Relaxed structures: amorphous SiO2/HfO2 with an oxide layer of 50% Pr and 50% Ta

Each slab has the added oxide between SiO2 below and HfO2 above. Learned potentials melted, quenched and relaxed it. DFT then relaxed only its middle, for up to 12 steps.

A slab (Hf24O112Pr4Si24Ta4), relaxed in r2SCAN:
168
Lattice="10.5 0 0 0 10.5 0 0 0 30" pbc="T T F"
O 9.89 1.242 5.442
O 2.17 0.05 5.482
O 4.675 0.869 5.508
O 7.197 1.579 5.685
O 4.207 8.718 5.844
O 5.341 3.475 5.963
Si 0.76 0.581 6.135
Si 3.661 10.243 6.112
Si 5.706 1.906 6.227
O 4.379 6.017 6.221
O 2.787 3.875 6.324
Si 8.631 1.666 6.435
Si 4.265 4.461 6.676
Si 4.683 7.5 6.834
O 0.191 9.733 6.842
O 8.65 3.185 7.024
O 0.354 4.46 6.992
O 1.183 1.843 7.06
O 6.298 7.531 7.096
Si 1.56 3.396 7.271
O 8.454 5.859 7.399
Si 9.352 4.511 7.628
O 8.646 0.603 7.677
O 3.704 10.429 7.737
O 5.608 1.663 7.844
Si 7.62 7.162 7.983
O 8.622 8.437 7.98
Si 9.533 9.768 7.984
O 3.813 7.754 8.19
O 4.452 4.374 8.301
Si 4.726 0.668 8.768
O 2.054 3.38 8.817
O 9.582 4.357 9.224
O 6.846 6.736 9.321
Si 3.606 3.405 9.38
O 10.287 9.855 9.443
O 3.906 1.801 9.566
O 5.626 10.18 9.647
Si 3.338 7.824 9.715
O 2.41 9.171 9.864
O 2.452 6.606 10.312
Si 0.948 9.412 10.501
O 4.659 7.945 10.629
Si 9.472 5.01 10.721
O 8.907 6.548 10.685
O 3.92 4.022 10.831
Si 7.35 6.956 10.823
Si 5.642 9.185 10.921
O 7.165 8.569 11.117
O 0.459 8.001 11.183
O 0.466 5.229 11.351
Si 1.327 6.627 11.499
O 0.956 10.452 11.732
O 8.511 4.247 11.781
O 6.581 6.055 11.869
O 4.292 1.828 12.187
Si 4.428 3.447 12.294
O 5.161 9.849 12.255
O 6.034 3.642 12.529
Si 7.181 4.752 12.669
Pr 9.031 9.479 12.81
O 7.596 0.664 12.972
O 1.776 6.683 13.026
Si 4.496 0.545 13.091
Si 1.446 0.297 13.329
O 3.538 4.044 13.44
O 1.013 1.797 13.54
O 3.037 10.484 13.569
O 8.218 7.708 13.792
Pr 1.395 4.091 14.05
O 0.652 9.531 14.1
O 7.527 5.188 14.159
O 5.395 0.734 14.408
Ta 7.41 1.097 14.802
O 8.341 2.686 14.941
O 10.256 6.246 15.001
Hf 1.519 7.454 14.955
O 8.821 10.318 15.128
Ta 8.436 6.572 15.28
O 3.35 8.125 15.463
O 2.419 5.867 15.71
O 0.622 3.504 16.045
O 1.547 0.397 16.074
O 4.684 4.721 16.253
Pr 4.204 10.221 16.311
Ta 10.414 10.164 16.349
O 3.745 2.046 16.468
O 6.621 1.077 16.563
Hf 9.305 3.298 16.59
Ta 4.052 6.607 16.647
O 8.066 7.875 16.568
O 0.694 8.355 16.612
O 8.118 5.047 16.749
O 5.394 8.083 16.815
O 9.822 1.38 17.097
Si 4.271 3.409 17.107
Pr 1.648 1.776 18.01
O 2.959 7.052 18.105
O 5.519 3.13 18.24
O 8.088 3.016 18.335
O 3.146 3.67 18.269
O 5.2 6.076 18.297
Hf 6.822 8.459 18.304
O 2.77 9.929 18.285
O 7.962 10.137 18.347
O 0.11 9.946 18.365
Hf 6.946 4.866 18.507
O 5.382 10.237 18.49
Hf 6.776 1.294 18.64
O 0.32 3.735 18.643
O 7.671 6.703 18.744
O 0.377 6.448 18.762
Hf 1.431 8.384 18.757
Si 1.034 5.061 19.365
O 3.011 1.466 19.969
Hf 4.171 3.115 20.041
O 2.501 5.188 20.043
Hf 4.1 6.652 19.974
Hf 3.962 10.097 19.953
Hf 9.307 10.176 19.987
Hf 9.327 3.041 20.077
O 8.14 4.801 20.143
Hf 9.155 6.75 20.108
O 8.121 1.362 20.216
O 5.383 8.289 20.213
O 8.149 8.515 20.23
O 2.824 8.36 20.285
O 0.14 1.449 20.411
O 5.504 1.558 20.4
O 0.152 8.422 20.44
O 5.294 4.878 20.487
O 0.031 4.93 20.647
O 4.238 3.165 22.145
O 9.489 3.159 22.141
O 4.231 6.674 22.149
O 9.483 6.669 22.142
O 4.229 10.172 22.146
O 9.479 10.169 22.14
O 1.516 3.166 22.333
O 6.766 3.167 22.333
O 1.509 6.668 22.34
O 6.758 6.67 22.343
O 1.507 10.17 22.34
O 6.757 10.168 22.341
Hf 0.395 1.418 22.625
Hf 5.644 1.419 22.628
Hf 0.4 4.914 22.624
Hf 5.649 4.916 22.63
Hf 0.394 8.419 22.626
Hf 5.642 8.42 22.634
Hf 2.982 3.166 23.727
Hf 8.233 3.164 23.724
Hf 2.98 6.669 23.731
Hf 8.232 6.667 23.727
Hf 2.978 10.17 23.73
Hf 8.23 10.167 23.726
O 4.273 1.419 24.103
O 9.523 1.413 24.099
O 4.276 4.918 24.099
O 9.527 4.913 24.092
O 4.271 8.424 24.106
O 9.523 8.419 24.097
O 1.83 1.422 24.155
O 7.082 1.42 24.154
O 1.836 4.916 24.154
O 7.088 4.915 24.154
O 1.83 8.419 24.153
O 7.083 8.418 24.157

A slab (Hf24O112Pr4Si24Ta4), relaxed in r2SCAN:
168
Lattice="10.5 0 0 0 10.5 0 0 0 30" pbc="T T F"
O 2.688 8.373 5.418
O 8.114 7.74 5.515
O 5.634 8.903 5.457
O 8.917 5.226 5.75
O 0.233 7.231 5.739
O 9.83 2.774 5.962
O 2.514 5.866 6.087
Si 4.132 8.754 6.119
O 1.936 1.716 6.238
O 7.098 3.295 6.166
Si 9.237 6.753 6.178
Si 1.753 7.309 6.265
Si 7.04 8.724 6.261
O 4.581 2.198 6.427
O 4.945 4.82 6.408
Si 8.638 3.799 6.463
O 7.721 10.191 6.481
O 3.812 10.216 6.727
O 10.269 0.332 6.834
Si 0.407 1.832 6.789
Si 5.612 3.394 6.831
Si 3.354 1.25 6.939
Si 3.883 5.871 6.983
O 4.424 7.41 7.007
Si 8.854 0.055 7.593
O 9.16 6.843 7.8
O 6.888 8.104 7.783
O 1.863 7.658 7.884
O 8.757 3.938 8.09
O 0.353 2.418 8.328
O 8.46 1.379 8.443
O 5.71 3.415 8.435
O 3.043 1.366 8.507
O 3.432 5.638 8.538
O 9.001 9.326 8.638
Si 8.254 7.881 8.655
Si 9.342 2.672 8.921
Si 2.546 6.866 9.162
O 3.658 7.953 9.549
Si 5.436 4.082 9.92
O 6.038 5.595 9.894
Si 3.147 0.785 10.05
O 7.921 7.364 10.152
O 1.848 10.373 10.343
O 3.908 4.206 10.432
O 1.598 6.527 10.39
O 9.338 2.967 10.508
O 4.359 10.25 10.482
O 9.973 0.446 10.911
Si 6.586 6.751 10.882
Si 4.179 8.671 10.863
O 6.154 3.181 11.071
O 3.121 1.936 11.164
O 5.604 8 11.226
O 0.386 8.602 11.479
Si 0.761 10.199 11.509
Si 9.265 1.709 11.575
Si 3.039 3.501 11.603
O 7.733 1.27 11.69
Si 1.576 7.473 11.713
O 1.569 3.987 11.928
O 3.006 8.246 11.963
Si 6.69 2.33 12.332
O 6.953 6.033 12.284
O 9.97 2.19 12.926
O 0.936 6.69 12.919
O 3.944 3.768 12.972
O 5.641 1.339 13.113
Pr 10.225 4.656 13.105
O 0.921 10.478 13.095
O 7.471 3.148 13.482
Si 6.732 6.164 13.915
Pr 9.864 8.401 13.875
O 7.554 9.993 14.126
Si 6.075 0.23 14.215
O 5.687 7.368 14.204
O 8.273 6.502 14.355
O 4.81 9.797 14.477
Hf 0.488 1.508 14.638
O 2.476 1.979 14.633
O 6.102 4.92 14.707
Ta 3.535 3.463 14.775
O 0.249 3.554 14.951
O 0.117 6.629 15.182
O 10.053 10.253 15.354
Hf 7.007 3.269 15.511
O 6.521 0.998 15.637
O 2.682 4.857 15.635
Ta 4.736 8.185 15.633
O 2.944 7.771 15.719
O 8.819 1.875 15.759
O 4.944 2.914 15.842
O 8.363 8.474 16.034
Ta 8.272 10.381 16.029
O 8.357 4.607 16.21
Hf 1.641 6.362 16.51
Hf 9.041 6.54 16.48
O 0.772 1.806 16.75
Hf 9.916 3.365 16.855
O 5.514 7.066 16.986
O 5.373 9.492 16.981
O 0.252 7.854 17.306
O 0.078 5.22 17.372
O 7.089 2.795 17.629
Pr 5.184 1.33 17.688
O 7.897 10.105 18.048
O 7.959 6.927 18.285
O 2.422 6.731 18.408
Hf 6.242 8.295 18.371
O 3.303 2.535 18.48
O 2.671 9.862 18.655
O 9.637 2.762 18.812
Pr 1.237 1.529 18.933
Hf 1.127 8.334 18.951
Hf 7.694 2.9 19.535
O 0.019 10.041 19.482
O 5.431 10.199 19.498
O 4.878 4.955 19.669
O 4.832 7.882 19.744
O 5.755 2.334 19.802
O 10.431 7.194 20.021
Hf 8.655 9.969 19.994
Hf 3.531 6.274 20.055
Hf 8.677 6.478 20.116
Hf 4.042 3.215 20.169
Ta 3.776 9.758 20.191
O 7.859 4.663 20.501
O 7.683 8.229 20.522
O 7.962 1.159 20.593
O 2.906 1.022 20.669
O 2.492 4.604 20.661
O 2.511 8.211 20.667
O 3.757 2.891 22.276
O 9.009 2.883 22.278
O 3.764 6.383 22.276
O 9.012 6.386 22.275
O 3.762 9.882 22.278
O 9.011 9.883 22.277
O 1.232 2.884 22.473
O 6.483 2.885 22.472
O 1.238 6.387 22.467
O 6.487 6.386 22.475
O 1.236 9.885 22.473
O 6.486 9.884 22.469
Hf 2.349 1.135 22.762
Hf 7.6 1.135 22.762
Hf 2.351 4.636 22.76
Hf 7.599 4.635 22.761
Hf 2.355 8.136 22.762
Hf 7.604 8.135 22.763
Hf 5.012 2.885 23.859
Hf 10.263 2.883 23.862
Hf 5.017 6.385 23.861
Hf 10.269 6.385 23.857
Hf 5.019 9.883 23.86
Hf 10.267 9.883 23.861
O 3.723 1.14 24.23
O 8.972 1.136 24.234
O 3.72 4.638 24.236
O 8.972 4.638 24.232
O 3.728 8.134 24.236
O 8.978 8.136 24.235
O 0.912 1.134 24.289
O 6.162 1.133 24.285
O 0.913 4.635 24.283
O 6.161 4.634 24.286
O 0.919 8.133 24.284
O 6.169 8.136 24.287

A slab (Hf24O112Pr4Si24Ta4), relaxed in r2SCAN:
168
Lattice="10.5 0 0 0 10.5 0 0 0 30" pbc="T T F"
O 8.064 9.692 5.467
O 6.904 7.275 5.708
O 8.141 2.042 5.908
O 1.685 6.778 5.978
O 9.667 7.594 5.983
O 1.143 9.414 5.972
O 4.306 6.373 6.105
Si 8.178 8.204 6.172
O 1.596 1.596 6.286
O 2.412 4.269 6.346
Si 8.206 0.493 6.462
Si 0.683 7.931 6.506
Si 2.838 5.842 6.632
O 10.346 3.455 6.661
Si 5.647 7.048 6.761
Si 0.858 0.258 6.854
Si 1.409 3.101 6.919
O 9.749 0.4 6.976
Si 8.802 3.103 6.985
O 8.108 4.556 7.16
O 5.395 8.51 7.49
O 6.993 0.261 7.557
O 7.948 8.412 7.793
O 6.148 6.028 7.909
O 0.767 7.976 8.136
O 2.857 6.079 8.226
Si 6.639 9.309 8.225
O 8.52 2.298 8.382
O 1.36 10.481 8.377
O 1.627 2.932 8.506
Si 7.375 5.182 8.477
Si 0.899 9.18 9.227
O 6.852 3.969 9.411
O 8.075 6.141 9.615
Si 7.833 2.711 9.789
Si 3.214 5.648 9.754
O 6.555 9.566 9.807
Si 2.379 2.788 9.941
O 3.461 4.026 9.855
O 9.965 9.322 9.898
O 4.452 6.668 10.037
O 3.041 1.28 10.255
O 2.03 9.14 10.346
O 6.891 1.568 10.384
O 9.075 2.959 10.794
Si 6.929 0.101 11.037
O 1.247 3.165 11.047
O 2.199 5.999 11.02
O 4.343 9.316 10.991
Si 3.008 10.278 10.986
Si 7.768 6.589 11.165
Si 4.822 7.75 11.18
O 6.398 7.466 11.423
Si 9.473 9.069 11.409
O 8.97 7.567 11.6
O 8.364 10.194 11.622
Si 10.334 2.914 11.816
O 7.783 5.336 12.177
O 6.054 0.109 12.368
O 2.413 0.093 12.474
O 0.042 1.446 12.471
Si 2.862 5.997 12.53
O 3.969 7.272 12.502
O 0.147 9.304 12.47
O 3.763 4.628 12.606
O 9.975 4.024 12.947
Si 0.858 0.157 12.993
Si 8.549 4.692 13.482
O 5.224 2.074 13.718
Si 5.836 0.554 13.922
O 2.084 6.317 13.891
Ta 4.545 3.8 14.143
O 7.588 3.649 14.212
O 4.882 9.921 14.539
O 0.793 0.071 14.576
O 8.918 5.896 14.55
O 2.945 3.198 14.833
O 7.133 0.626 14.923
O 4.839 5.645 14.855
Pr 3.832 8.028 14.854
O 1.779 8.492 16.04
O 5.184 3.432 16.054
Pr 1.429 5.982 16.243
O 6.928 7.361 16.163
Pr 7.462 2.601 16.321
Ta 8.436 6.188 16.401
Ta 0.953 10.17 16.427
O 2.015 1.161 16.645
Pr 7.639 9.476 16.575
Ta 3.46 2.498 16.708
O 9.698 0.429 16.787
O 4.661 1.099 16.828
O 7.136 4.848 16.841
O 9.957 4.799 16.77
O 9.563 7.787 16.798
Hf 5.106 5.426 16.884
O 4.067 7.22 17.047
O 3.194 4.596 17.07
O 8.755 2.634 18.418
O 6.23 2.242 18.522
O 8.621 6.183 18.535
O 6.117 9.57 18.503
O 0.801 9.688 18.466
O 3.447 2.481 18.595
O 0.806 6.178 18.618
O 5.748 6.215 18.702
O 8.745 9.593 18.738
O 3.532 9.698 18.668
O 0.717 2.652 18.766
Hf 9.934 4.328 18.844
Hf 4.7 8.014 18.864
Hf 4.715 0.87 18.966
Hf 9.883 0.947 18.966
Hf 9.84 7.837 19.006
O 3.146 7.691 20.096
Hf 2.142 2.72 20.217
Hf 7.248 2.686 20.154
O 8.454 4.38 20.234
O 3.124 4.46 20.246
Hf 7.14 6.005 20.181
Hf 2.077 9.668 20.151
Hf 2.009 6.021 20.28
Hf 7.321 9.605 20.256
O 8.427 0.939 20.374
O 8.385 7.788 20.428
O 3.176 0.909 20.458
O 0.632 0.746 20.595
O 0.584 4.421 20.635
O 0.629 7.969 20.606
O 5.861 7.964 20.626
O 5.899 0.768 20.655
O 6.016 4.326 20.701
O 1.78 2.618 22.306
O 7.036 2.615 22.314
O 1.784 6.114 22.306
O 7.035 6.108 22.311
O 1.78 9.611 22.305
O 7.029 9.617 22.313
O 4.505 2.614 22.499
O 9.756 2.618 22.51
O 4.508 6.114 22.508
O 9.757 6.117 22.503
O 4.504 9.617 22.508
O 9.75 9.614 22.497
Hf 0.366 0.864 22.786
Hf 5.62 0.866 22.797
Hf 0.371 4.368 22.791
Hf 5.622 4.363 22.794
Hf 0.37 7.868 22.788
Hf 5.618 7.865 22.794
Hf 3.032 2.613 23.89
Hf 8.284 2.615 23.901
Hf 3.032 6.113 23.894
Hf 8.285 6.114 23.896
Hf 3.029 9.614 23.892
Hf 8.284 9.613 23.895
O 1.733 0.864 24.258
O 4.175 0.868 24.318
O 6.986 0.868 24.273
O 9.428 0.86 24.314
O 1.734 4.369 24.268
O 4.177 4.36 24.313
O 6.987 4.364 24.272
O 9.43 4.369 24.319
O 1.737 7.866 24.263
O 4.178 7.863 24.318
O 6.989 7.864 24.264
O 9.431 7.867 24.316

A slab (Hf24O112Pr4Si24Ta4), relaxed in r2SCAN:
168
Lattice="10.5 0 0 0 10.5 0 0 0 30" pbc="T T F"
O 3.106 8.949 5.335
O 0.48 10.253 5.364
O 5.95 8.423 5.487
O 4.925 0.256 5.816
O 8.492 9.428 5.923
Si 4.584 9.181 6.013
O 8.967 1.576 6.065
Si 1.683 9.349 6.059
Si 9.61 0.079 6.243
O 7.892 6.78 6.162
Si 7.364 8.308 6.331
O 0.907 7.991 6.452
O 6.48 2.259 6.579
O 8.209 4.13 6.755
O 10.202 5.732 6.874
Si 5.309 1.259 7.02
Si 8.014 2.541 6.987
Si 8.597 5.654 7.106
O 3.987 2.076 7.389
O 2.145 10.183 7.37
Si 0.682 6.831 7.53
O 4.511 8.769 7.607
O 10.131 0.107 7.8
O 2.105 6.207 7.902
O 7.072 8.589 7.914
O 5.833 0.377 8.283
O 1.533 2.036 8.349
Si 1.116 0.447 8.364
O 8.243 2.182 8.559
Si 3.064 2.583 8.587
Si 5.747 9.278 8.553
O 3.358 4.165 8.654
O 8.265 6.064 8.655
O 0.012 7.313 8.935
Si 2.675 5.5 9.222
Si 9.086 7.047 9.649
O 1.34 10.255 9.82
O 3.795 6.444 9.904
O 8.553 8.492 10.012
O 5.442 8.66 10.001
Si 7.973 1.911 10.112
O 3.398 2.119 10.148
O 1.488 5.254 10.295
O 7.812 0.345 10.415
O 6.789 2.797 10.694
Si 4.924 7.304 10.755
O 9.365 2.338 10.958
O 9.208 6.271 11.044
O 6.048 6.23 11.118
Si 8.505 9.594 11.183
Si 1.098 10.188 11.432
Si 2.796 2.197 11.662
O 10.021 10.021 11.691
O 1.57 1.19 11.924
Si 1.555 5.087 11.906
Pr 5.669 4.227 11.964
O 2.492 3.76 12.069
O 4.202 7.833 12.097
O 1.909 9.048 12.277
O 7.703 9.099 12.44
O 0.063 4.718 12.468
Si 9.207 5.698 12.508
O 4.007 1.89 12.694
O 8.079 4.476 12.723
O 2.082 6.399 12.671
Ta 9.057 2.797 12.752
Si 2.845 7.857 12.958
O 7.794 1.73 13.384
O 9.144 6.618 13.764
O 5.071 10.443 14.04
Si 4.007 1.08 14.138
O 10.346 2.7 14.126
O 4.723 4.663 14.099
Pr 7.219 10.009 14.384
O 3.262 7.971 14.523
O 2.578 0.662 14.781
O 4.347 2.216 15.334
O 9.857 0.496 15.38
Si 10.231 2.081 15.633
O 0.62 7.904 15.656
Ta 4.785 4.135 15.825
O 6.04 8.48 15.901
Pr 9.365 6.346 15.959
O 6.615 3.762 16.139
O 8.581 8.685 16.118
Hf 4.261 8.093 16.277
O 1.081 2.356 16.438
O 8.993 2.869 16.381
Ta 10.352 9.364 16.355
O 7.121 1.009 16.466
Hf 2.767 1.36 16.675
O 4.402 5.828 16.751
Si 7.467 2.509 16.851
O 0.453 5.168 16.928
O 3.786 9.954 17.069
O 1.171 10.41 17.276
O 3.691 3.393 17.361
Pr 7.209 9.572 17.888
O 9.965 8.849 18.277
O 7.23 2.859 18.448
O 5.198 8.257 18.481
O 9.117 6.221 18.729
O 2.389 6.322 18.731
Hf 3.885 4.913 18.791
Hf 0.56 5.148 18.812
O 5.702 0.59 18.892
O 9.516 0.792 18.851
O 2.513 1.048 18.889
O 5.912 5.569 19.044
O 2.216 9.008 19.191
Hf 4.067 9.939 19.175
Ta 0.644 10.269 19.212
Hf 7.757 4.726 19.431
O 9.683 3.768 19.483
O 2.018 3.908 19.507
O 4.432 3.302 20.048
O 7.494 8.474 19.993
Hf 5.985 1.976 20.316
Hf 5.781 7.309 20.278
Hf 9.277 7.605 20.317
Hf 9.179 2.043 20.386
Hf 2.652 2.299 20.433
Hf 2.399 7.449 20.429
O 0.561 6.309 20.714
O 4.192 8.588 20.738
O 0.222 9.014 20.655
O 0.675 1.188 20.754
O 7.497 3.376 20.844
O 3.998 6.059 20.759
O 7.619 0.821 20.876
O 4.143 0.865 20.888
O 7.669 6.138 20.907
O 2.346 2.04 22.496
O 5.847 2.04 22.5
O 9.347 2.041 22.5
O 2.348 7.292 22.505
O 5.847 7.288 22.503
O 9.35 7.292 22.502
O 2.35 4.765 22.695
O 5.849 4.761 22.696
O 9.35 4.765 22.7
O 2.35 10.013 22.698
O 5.85 10.011 22.694
O 9.348 10.013 22.696
Hf 0.598 0.628 22.981
Hf 4.101 0.626 22.98
Hf 7.601 0.628 22.983
Hf 0.6 5.88 22.987
Hf 4.1 5.879 22.985
Hf 7.6 5.877 22.985
Hf 2.349 3.29 24.082
Hf 5.849 3.289 24.086
Hf 9.349 3.29 24.086
Hf 2.348 8.542 24.09
Hf 5.849 8.541 24.086
Hf 9.348 8.541 24.087
O 0.599 1.995 24.453
O 4.099 1.994 24.451
O 7.6 1.994 24.457
O 0.602 4.435 24.51
O 4.099 4.436 24.51
O 7.598 4.435 24.512
O 0.598 7.246 24.461
O 4.101 7.245 24.458
O 7.599 7.245 24.456
O 0.598 9.689 24.509
O 4.1 9.687 24.51
O 7.597 9.686 24.511

A slab (Hf24O112Pr4Si24Ta4), relaxed in r2SCAN:
168
Lattice="10.5 0 0 0 10.5 0 0 0 30" pbc="T T F"
O 5.563 3.87 5.377
O 8.309 4.967 5.391
O 2.836 3.386 5.611
O 0.028 6.51 5.65
O 0.514 9.245 5.766
O 0.252 3.848 5.874
O 1.137 1.319 6.069
Si 7.028 4.199 6.079
Si 9.777 5.136 6.113
O 6.629 0.207 6.271
O 9.182 0.542 6.29
O 7.637 2.713 6.287
Si 1.472 2.885 6.347
Si 4.324 3.213 6.253
O 4.456 1.588 6.382
O 4.326 9.26 6.43
Si 0.607 7.782 6.481
Si 0.201 0.11 6.602
Si 5.103 0.162 6.823
Si 7.81 1.194 6.787
O 2.194 7.564 6.799
O 6.644 5.121 7.374
Si 3.623 8.075 7.369
O 4.559 6.758 7.583
O 4.365 4.037 7.676
O 9.522 5.233 7.7
O 10.154 7.907 7.804
O 1.792 2.909 7.939
Si 5.218 5.362 8.142
O 0.399 10.289 8.223
O 5.194 0.178 8.431
O 7.838 1.337 8.389
O 3.38 8.829 8.795
Si 10.381 8.952 9.036
Si 9.075 5.48 9.22
Si 1.942 2.784 9.513
O 8.129 6.728 9.643
Si 5.062 9.518 9.628
Si 7.981 0.471 9.742
O 8.383 4.111 9.736
O 5.354 5.155 9.709
O 5.918 8.082 9.67
O 9.062 9.706 9.701
O 2.713 4.128 10.017
O 10.493 5.759 10
O 2.625 1.466 10.075
O 0.458 2.873 10.234
O 0.815 8.324 10.208
O 6.591 10.423 10.303
Si 7.039 7.42 10.678
O 8.322 1.635 10.879
Si 0.701 6.824 10.949
Si 8.124 3.247 11.067
O 4.44 9.725 11.141
Si 5.639 4.909 11.27
O 2.197 6.349 11.33
Pr 2.293 10.218 11.341
Si 2.695 4.793 11.471
O 6.612 3.612 11.579
O 6.416 6.252 11.669
Si 0.304 3.064 11.829
O 7.649 8.411 11.769
O 9.31 3.649 12.146
O 4.212 4.735 12.057
O 10.325 7.073 12.267
O 1.548 3.994 12.365
O 0.385 1.581 12.503
Pr 6.614 10.104 12.662
O 0.271 9.621 12.878
Si 10.159 0.537 13.546
Si 0.032 8.098 13.501
O 2.877 0.239 13.663
O 8.585 0.401 13.755
O 1.502 7.682 14.148
O 9.382 8.119 14.577
O 5.713 9.242 14.672
O 0.323 0.805 15.005
Ta 2.372 0.551 15.346
O 2.502 2.492 15.633
O 1.403 5.545 15.762
Ta 1.723 7.579 16.034
O 1.527 9.483 16.086
Pr 9.054 9.588 16.285
O 3.942 0.07 16.362
O 7.695 2.74 16.444
Pr 8.809 4.654 16.517
O 6.636 5.259 16.475
Ta 5.566 9.444 16.453
Ta 2.092 4.048 16.591
O 3.934 4.7 16.589
O 6.897 0.217 16.791
O 3.472 7.681 16.775
O 7.003 8.106 16.85
O 0.075 7.568 16.968
O 0.34 3.367 17.118
Si 5.345 4.967 17.31
Hf 7.239 1.899 18.085
O 9.133 0.88 18.273
O 5.476 3.706 18.438
O 5.26 6.207 18.444
O 2.389 3.756 18.535
O 8.829 6.169 18.529
O 5.289 1.138 18.612
O 1.903 1.199 18.648
O 1.833 6.285 18.59
O 5.27 8.848 18.593
O 8.892 8.756 18.675
O 8.733 3.42 18.754
Hf 7.166 7.543 18.794
O 1.825 8.775 18.797
Hf 0.052 2.236 18.859
Hf 3.534 7.54 18.937
Hf 0.104 7.443 19.027
Hf 3.672 2.165 19.089
O 7.224 0.761 20.105
Hf 8.749 4.831 20.194
Hf 1.903 4.945 20.186
Hf 1.845 10.19 20.198
Hf 5.436 10.198 20.166
Hf 8.886 10.164 20.164
Hf 5.444 4.861 20.259
O 7.063 6.081 20.296
O 0.084 0.778 20.389
O 0.085 5.96 20.419
O 3.646 6.034 20.389
O 3.63 0.762 20.506
O 0.254 3.466 20.497
O 7.083 8.749 20.55
O 3.658 8.758 20.616
O 3.716 3.47 20.653
O 7.056 3.604 20.724
O 0.092 8.745 20.658
O 1.882 4.656 22.306
O 5.381 4.655 22.306
O 8.883 4.661 22.312
O 1.873 9.906 22.293
O 5.378 9.904 22.292
O 8.876 9.908 22.293
O 1.877 2.129 22.497
O 5.38 2.129 22.495
O 8.879 2.133 22.501
O 1.881 7.376 22.49
O 5.38 7.374 22.491
O 8.88 7.379 22.498
Hf 0.13 3.247 22.794
Hf 3.629 3.244 22.786
Hf 7.129 3.247 22.791
Hf 0.131 8.495 22.774
Hf 3.63 8.493 22.773
Hf 7.129 8.492 22.776
Hf 1.876 0.654 23.881
Hf 5.378 0.654 23.88
Hf 8.877 0.654 23.882
Hf 1.883 5.91 23.888
Hf 5.38 5.908 23.889
Hf 8.883 5.911 23.895
O 0.125 9.86 24.25
O 3.628 9.861 24.244
O 7.126 9.86 24.249
O 0.127 1.801 24.315
O 3.627 1.802 24.31
O 7.126 1.802 24.314
O 0.138 4.614 24.27
O 3.633 4.613 24.261
O 7.13 4.613 24.266
O 0.134 7.057 24.308
O 3.631 7.058 24.309
O 7.129 7.056 24.31
